Relaxed surfaces of Pt2HfSi (Cmcm)

Miller indices refer to the conventional cell with roughly a = 3.8 Å, b = 9.7 Å, c = 6.9 Å. A slab's termination, or an adsorbate's site, needn't be the most stable one. Unless it was free, the lattice is the bulk crystal's, which may come from another functional.

A (111) slab (6 Hf, 12 Pt and 6 Si atoms), relaxed in RPBE:
24
Lattice="5.254 0 0 1.4317 7.8388 0 0 0 24.0214" pbc="T T F"
Pt 0.928 2.342 7.71
Hf 3.924 0.748 8.163
Pt 3.94 5.983 8.489
Si 1.285 0.226 8.61
Si 2.371 4.125 8.593
Pt 1.247 6.197 9.373
Hf 5.013 3.736 9.83
Pt 2.647 1.998 10.152
Pt 5.126 0.856 10.72
Hf 3.984 7.026 11.035
Pt 2.566 4.487 11.402
Si 1.31 6.495 11.914
Si 1.081 2.552 12.108
Pt 5.078 4.56 12.62
Hf 3.66 2.02 12.986
Pt 1.087 0.352 13.301
Pt 4.998 7.049 13.869
Hf 2.632 5.31 14.191
Pt 1.143 2.85 14.649
Si 4.928 0.982 15.411
Si 5.273 4.921 15.428
Pt 3.705 3.064 15.533
Hf 2.288 0.46 15.859
Pt 1.462 6.705 16.312

A (111) slab with CO added as an adsorbate (1 C, 6 Hf, 1 O, 12 Pt and 6 Si atoms), relaxed in RPBE with the first 15 atoms held:
26
Lattice="5.254 0 0 1.4317 7.8388 0 0 0 24.0214" pbc="T T F"
Pt 0.928 2.342 6.46
Hf 3.924 0.748 6.913
Pt 3.94 5.983 7.239
Si 2.371 4.125 7.343
Si 1.285 0.226 7.36
Pt 1.247 6.197 8.123
Hf 5.013 3.736 8.58
Pt 2.647 1.998 8.902
Pt 5.126 0.856 9.47
Hf 3.984 7.026 9.785
Pt 2.566 4.487 10.152
Si 1.31 6.495 10.664
Si 1.081 2.552 10.858
Pt 5.078 4.56 11.37
Hf 3.66 2.02 11.736
Pt 1.091 0.334 12.046
Pt 5.033 7.042 12.661
Hf 2.655 5.305 12.925
Pt 1.151 2.847 13.381
Si 4.926 0.948 14.093
Si 5.299 4.905 14.161
Pt 3.725 3.058 14.276
Hf 2.292 0.517 14.686
Pt 1.419 6.685 15.12
C 3.019 7.143 16.499
O 3.024 6.75 17.616

A (111) slab with CO added as an adsorbate (1 C, 6 Hf, 1 O, 12 Pt and 6 Si atoms), relaxed in RPBE with the first 15 atoms held:
26
Lattice="5.254 0 0 1.4317 7.8388 0 0 0 24.0214" pbc="T T F"
Pt 0.928 2.342 6.46
Hf 3.924 0.748 6.913
Pt 3.94 5.983 7.239
Si 2.371 4.125 7.343
Si 1.285 0.226 7.36
Pt 1.247 6.197 8.123
Hf 5.013 3.736 8.58
Pt 2.647 1.998 8.902
Pt 5.126 0.856 9.47
Hf 3.984 7.026 9.785
Pt 2.566 4.487 10.152
Si 1.31 6.495 10.664
Si 1.081 2.552 10.858
Pt 5.078 4.56 11.37
Hf 3.66 2.02 11.736
Pt 1.145 0.306 12.082
Pt 5.095 7.029 12.761
Hf 2.626 5.27 12.87
Pt 1.107 2.82 13.379
Si 5.224 4.879 14.136
Si 4.855 1.001 14.192
Pt 3.656 3.068 14.284
Hf 2.218 0.547 14.625
Pt 1.271 6.66 15.176
C 1.97 5.956 16.772
O 2.385 5.551 17.781

A (111) slab with CO added as an adsorbate (1 C, 6 Hf, 1 O, 12 Pt and 6 Si atoms), relaxed in RPBE with the first 15 atoms held:
26
Lattice="5.254 0 0 1.4317 7.8388 0 0 0 24.0214" pbc="T T F"
Pt 0.928 2.342 6.46
Hf 3.924 0.748 6.913
Pt 3.94 5.983 7.239
Si 2.371 4.125 7.343
Si 1.285 0.226 7.36
Pt 1.247 6.197 8.123
Hf 5.013 3.736 8.58
Pt 2.647 1.998 8.902
Pt 5.126 0.856 9.47
Hf 3.984 7.026 9.785
Pt 2.566 4.487 10.152
Si 1.31 6.495 10.664
Si 1.081 2.552 10.858
Pt 5.078 4.56 11.37
Hf 3.66 2.02 11.736
Pt 1.135 0.339 12.046
Pt 5.037 7.018 12.731
Hf 2.634 5.302 12.916
Pt 1.157 2.835 13.391
Si 4.922 0.955 14.033
Si 5.273 4.878 14.174
Pt 3.719 3.038 14.272
Hf 2.295 0.553 14.736
Pt 1.294 6.715 15.129
C 2.399 7.137 16.641
O 3.455 7.741 16.862
